Relaxed structures from a DFT study of an O vacancy near the interface of amorphous Y2O3 on amorphous SiO2

They can include metastable forms and reference structures, such as a clean host or a free molecule. Learned potentials proposed many of the starting structures, and made any amorphous part.

A reaction's end (HO129Si35Y40, charge +1), relaxed in HSE06:
205
Lattice="11 0 0 0 11 0 0 0 24.2653" pbc="T T T"
Si 1.231 5.901 0.159
Y 9.05 6.682 0.389
O 10.378 2.276 0.518
O 10.772 5.281 0.51
Y 7.288 9.632 0.49
Si 4.253 0.865 0.635
O 1.277 7.437 0.707
O 6.948 7.544 0.673
O 8.703 0.252 1.02
O 2.382 5.174 1.035
O 5.632 0.215 1.113
Y 5.121 6.656 1.141
O 5.513 4.55 1.205
O 9.149 8.559 1.442
O 3.263 1.576 1.736
O 7.924 3.034 1.677
O 3.836 8.357 1.69
O 0.758 0.092 1.903
Y 3.738 3.731 2.054
Y 10.033 3.929 2.212
O 8.608 5.784 2.281
Y 7.126 1.075 2.651
O 6.882 9.639 2.655
Y 2.075 7.09 2.816
Y 10.135 9.972 2.768
O 5.534 2.662 3.097
Y 7.659 7.684 3.103
Y 6.915 4.4 3.186
O 5.892 6.423 3.269
Y 1.848 1.082 3.457
O 0.451 2.866 3.535
O 3.315 5.188 3.631
Y 4.792 9.434 3.592
O 0.532 5.799 3.825
O 0.75 8.66 3.751
O 8.87 0.499 3.972
O 8.765 3.794 4.345
O 9.034 8.72 4.435
O 3.318 10.762 4.402
O 6.055 0.368 4.494
O 3.386 7.934 4.457
O 2.922 2.538 4.884
Y 1.675 4.363 4.991
Y 10.481 7.243 5.019
Y 9.96 2.06 5.075
Y 4.579 6.192 5.131
Y 5.044 2.175 5.155
O 6.283 8.35 5.243
O 0.681 0.393 5.308
Y 7.576 10.184 5.345
O 6.008 4.288 5.385
Y 1.997 9.386 5.433
O 0.488 3.041 6.509
Y 7.958 4.467 6.508
O 2.93 5.494 6.492
O 9.245 6.218 6.453
Y 2.105 1.462 6.749
O 8.451 2.256 6.716
O 0.71 7.971 6.675
O 4.289 1.528 7.187
O 4.147 8.216 7.395
O 6.689 10.446 7.426
Y 6.327 7.978 7.459
O 2.175 10.421 7.553
O 6.681 5.877 7.955
Y 2.347 7.027 7.953
Y 7.697 1.186 8.406
Y 9.972 6.704 8.441
O 9.036 8.872 8.433
Y 0.096 9.914 8.363
Y 4.339 10.291 8.408
Y 10.867 3.232 8.509
O 9.082 4.508 8.677
O 0.844 5.274 8.782
Y 4.294 2.881 8.856
O 9.927 1.177 9.028
O 2.039 2.261 9.007
O 0.62 8.072 9.237
O 6.507 2.885 9.33
O 5.859 8.744 9.504
Y 7.24 4.941 9.828
O 4.579 1.074 9.92
O 2.815 6.981 10.288
Y 7.829 9.057 10.282
O 8.6 6.852 10.377
O 3.249 9.72 10.353
O 0.71 10.592 10.412
O 7.72 0.229 10.472
O 3.657 4.141 10.649
Y 1.73 5.247 10.69
Y 2.551 0.785 10.834
Y 9.854 0.649 11.137
O 5.539 5.978 11.09
Y 1.359 8.6 11.148
H 0.058 3.683 11.18
Y 4.608 8.063 11.163
Y 6.152 1.559 11.491
O 10.984 6.415 11.502
O 9.72 9.408 11.622
Si 9.399 6.365 11.713
Si 4.713 4.75 11.757
O 8.731 4.869 11.875
O 8.338 2.272 12.086
O 5.742 3.593 12.121
O 0.76 1.623 12.206
O 6.437 9.037 12.377
O 4.11 0.955 12.567
Si 0.434 3.127 12.561
O 3.079 8.402 12.816
Si 8.661 3.593 12.921
O 1.657 4.098 12.966
O 3.742 5.422 12.959
O 8.965 7.294 12.988
Si 9.534 8.814 13.108
O 10.179 3.406 13.5
O 0.041 8.713 13.721
O 6.242 0.256 13.816
Si 6.886 9.71 13.775
Si 2.431 5.237 13.887
O 8.53 9.833 13.856
Si 4.59 0.492 14.017
O 1.387 6.477 14.015
O 7.754 4.023 14.15
Si 3.459 8.627 14.356
O 4.106 10.071 14.551
Si 0.858 7.804 14.812
O 4.447 7.474 14.948
O 6.562 8.895 15.135
O 4.133 1.535 15.159
O 6.817 6.285 15.19
O 2.134 8.632 15.286
O 2.688 4.768 15.387
Si 7.327 4.794 15.491
Si 5.902 7.519 15.673
O 0.095 4.229 15.978
O 6.097 3.965 16.099
O 10.947 7.559 16.102
O 1.978 2.561 16.428
Si 1.645 4.125 16.453
O 8.592 4.809 16.509
Si 3.357 1.748 16.563
O 9.377 2.303 16.839
Si 9.827 3.851 16.922
O 2.874 0.396 17.284
O 6.87 1.698 17.291
O 5.783 7.469 17.3
Si 5.906 3.019 17.378
O 4.355 2.633 17.465
Si 10.578 7.904 17.64
O 9.076 8.48 17.647
Si 8.386 1.56 17.887
O 1.739 4.886 17.878
O 4.167 9.328 17.992
O 8.933 0.068 18.106
O 6.787 9.704 18.101
Si 5.576 8.674 18.373
O 0.521 8.959 18.424
O 10.329 4.057 18.456
O 10.688 6.55 18.465
Si 8.334 9.631 18.496
Si 3.439 10.638 18.579
O 6.344 3.847 18.696
Si 0.431 5.175 18.824
O 4.483 0.647 19.279
O 8.367 2.295 19.332
O 2.377 10.164 19.691
Si 7.17 3.197 19.931
Si 1.097 9.215 19.922
O 5.606 8.423 19.975
O 8.478 9.271 20.078
O 0.867 5.231 20.36
Si 5.003 1.123 20.725
O 6.147 2.256 20.739
O 1.396 7.818 20.704
O 0.046 10.051 20.835
O 7.749 4.36 20.862
O 3.281 6.012 21.035
Si 1.707 6.304 21.234
O 8.372 6.891 21.315
Si 5.472 9.202 21.421
O 5.665 10.812 21.36
O 3.761 1.763 21.526
Si 8.295 8.495 21.462
O 5.87 6.064 21.612
Si 7.421 5.646 21.774
Si 4.382 5.767 22.195
O 4.186 8.839 22.211
O 6.908 8.872 22.234
Si 10.684 10.019 22.416
O 4.43 4.157 22.529
O 9.439 8.926 22.561
Si 3.665 2.746 22.808
O 1.318 6.096 22.782
O 10.179 0.444 23.031
O 7.996 1.856 23.328
O 7.763 5.266 23.302
O 0.992 9.77 23.274
O 2.238 2.719 23.455
O 4.047 6.6 23.511
O 4.756 2.148 23.945
Y 2.86 8.719 23.908
Y 6.795 3.409 24.094
O 3.271 10.892 24.115
Si 9.238 1.326 24.153
Y 1.195 0.942 24.258

A reaction's end (HO129Si35Y40, charge +1), relaxed in HSE06:
205
Lattice="11 0 0 0 11 0 0 0 24.2653" pbc="T T T"
Si 1.22 5.911 0.16
Y 9.031 6.697 0.428
O 10.377 2.29 0.544
O 10.762 5.3 0.531
Y 7.271 9.651 0.483
Si 4.246 0.899 0.639
O 1.272 7.45 0.695
O 6.932 7.554 0.687
O 8.691 0.273 1.026
O 2.377 5.196 1.05
O 5.646 0.272 1.074
Y 5.104 6.676 1.144
O 5.511 4.577 1.225
O 9.119 8.589 1.441
O 7.92 3.082 1.702
O 3.809 8.364 1.712
O 3.265 1.592 1.764
O 0.754 0.107 1.913
Y 3.738 3.747 2.067
Y 10.05 3.969 2.269
O 8.619 5.844 2.361
Y 7.102 1.1 2.646
O 6.822 9.668 2.632
Y 2.07 7.076 2.8
Y 10.097 10.011 2.752
O 5.525 2.693 3.118
Y 7.595 7.735 3.131
Y 6.908 4.433 3.205
O 5.848 6.437 3.295
Y 1.831 1.088 3.473
O 0.43 2.856 3.591
Y 4.756 9.438 3.641
O 3.285 5.172 3.672
O 0.702 8.63 3.706
O 0.504 5.728 3.754
O 8.84 0.539 3.96
O 8.765 3.815 4.385
O 9.003 8.788 4.416
O 3.247 10.736 4.44
O 6.012 0.378 4.482
O 3.329 7.919 4.483
O 2.902 2.538 4.923
Y 10.401 7.197 4.865
Y 1.642 4.351 5.023
Y 9.937 2.05 5.121
Y 5.038 2.188 5.174
Y 4.533 6.188 5.161
O 6.256 8.41 5.222
O 0.627 0.388 5.326
O 5.975 4.299 5.412
Y 1.895 9.358 5.419
Y 7.559 10.248 5.36
O 9.036 6.326 6.292
Y 7.936 4.447 6.491
O 0.458 3.045 6.61
O 2.88 5.484 6.558
O 0.601 7.813 6.601
O 8.307 2.155 6.655
Y 2.09 1.452 6.763
O 4.284 1.481 7.183
Y 6.327 8.009 7.44
O 4.142 8.203 7.392
O 6.611 10.445 7.434
O 2.117 10.375 7.537
O 6.703 5.913 7.957
Y 2.338 7.077 7.967
Y 9.831 6.905 8.192
Y 7.663 1.153 8.425
O 8.956 8.943 8.364
Y 0.063 10.025 8.393
Y 4.336 10.292 8.404
O 9.134 4.552 8.556
Y 10.884 3.192 8.677
Y 4.337 2.843 8.845
O 9.922 1.159 9.018
O 2.097 2.247 8.989
O 0.824 5.345 8.95
O 0.563 8.102 9.163
O 6.547 2.902 9.339
O 5.865 8.732 9.508
H 0.31 5.803 9.647
Y 7.303 4.961 9.787
O 4.623 1.055 9.923
O 8.672 6.874 10.288
O 2.828 6.976 10.254
Y 7.815 9.057 10.322
O 3.249 9.704 10.345
O 0.722 10.591 10.387
O 7.733 0.213 10.497
O 3.833 4.114 10.64
Y 2.566 0.778 10.87
Y 1.969 5.156 10.932
Y 1.358 8.578 11.093
Y 9.885 0.668 11.189
O 5.637 5.968 11.154
Y 4.616 8.044 11.159
O 0.055 6.389 11.381
Y 6.182 1.56 11.532
Si 9.464 6.344 11.616
O 9.757 9.407 11.606
Si 4.825 4.733 11.815
O 8.76 4.867 11.77
O 8.337 2.273 12.074
O 0.802 1.541 12.218
Si 0.472 3.129 12.251
O 5.775 3.562 12.276
O 6.461 9.001 12.373
O 4.151 0.916 12.564
O 3.084 8.362 12.8
Si 8.756 3.606 12.861
O 3.709 5.428 12.896
O 9.034 7.255 12.904
O 1.727 4.006 12.994
Si 9.577 8.779 13.08
O 10.28 3.411 13.345
O 0.079 8.668 13.695
O 6.271 0.214 13.819
Si 6.914 9.67 13.776
O 8.56 9.771 13.844
Si 2.434 5.164 13.903
Si 4.615 0.45 14.017
O 1.385 6.412 14.002
O 7.894 4.088 14.109
Si 3.479 8.579 14.339
O 4.122 10.025 14.534
Si 0.877 7.752 14.798
O 4.483 7.436 14.922
O 6.585 8.867 15.139
O 4.16 1.493 15.154
O 6.848 6.263 15.212
O 2.162 8.562 15.278
O 2.739 4.768 15.415
Si 7.398 4.775 15.465
Si 5.923 7.492 15.679
O 6.179 3.891 16.027
O 0.131 4.214 15.982
O 10.955 7.549 16.088
O 2.017 2.55 16.437
Si 1.68 4.11 16.461
O 8.631 4.793 16.521
Si 3.389 1.73 16.556
O 9.412 2.284 16.853
Si 9.865 3.832 16.925
O 2.893 0.384 17.28
O 6.908 1.661 17.297
Si 5.96 2.993 17.337
O 5.785 7.461 17.306
O 4.407 2.616 17.436
Si 10.589 7.891 17.63
O 9.084 8.46 17.642
Si 8.421 1.544 17.901
O 1.77 4.873 17.888
O 4.178 9.324 18.002
O 8.963 0.051 18.123
O 6.803 9.693 18.099
Si 5.587 8.671 18.378
O 0.516 8.953 18.425
O 10.362 4.04 18.462
O 10.714 6.536 18.452
Si 8.351 9.616 18.495
O 6.393 3.849 18.643
Si 3.442 10.631 18.583
Si 0.457 5.164 18.822
O 4.471 0.651 19.288
O 8.384 2.288 19.344
O 2.375 10.156 19.689
Si 7.182 3.21 19.908
Si 1.085 9.222 19.923
O 5.614 8.438 19.986
O 8.491 9.256 20.076
O 0.881 5.233 20.362
Si 5.005 1.141 20.722
O 6.134 2.289 20.709
O 1.368 7.83 20.724
O 0.045 10.075 20.833
O 7.741 4.376 20.852
O 3.281 6.06 21.035
Si 1.7 6.316 21.239
O 8.377 6.896 21.333
Si 5.487 9.228 21.425
O 5.687 10.838 21.356
O 3.769 1.773 21.54
Si 8.306 8.499 21.469
O 5.871 6.08 21.626
Si 7.421 5.652 21.78
Si 4.376 5.795 22.195
O 4.208 8.878 22.235
O 6.92 8.892 22.24
Si 10.684 10.041 22.415
O 4.401 4.185 22.52
O 9.45 8.94 22.563
Si 3.647 2.772 22.806
O 1.315 6.081 22.784
O 10.173 0.462 23.041
O 7.998 1.888 23.343
O 7.761 5.273 23.311
O 0.994 9.797 23.273
O 2.216 2.735 23.447
O 4.038 6.625 23.515
Y 2.856 8.745 23.913
O 4.728 2.201 23.963
Y 6.791 3.429 24.112
O 3.263 10.92 24.13
Si 9.237 1.349 24.166
Y 1.185 0.961 24.263
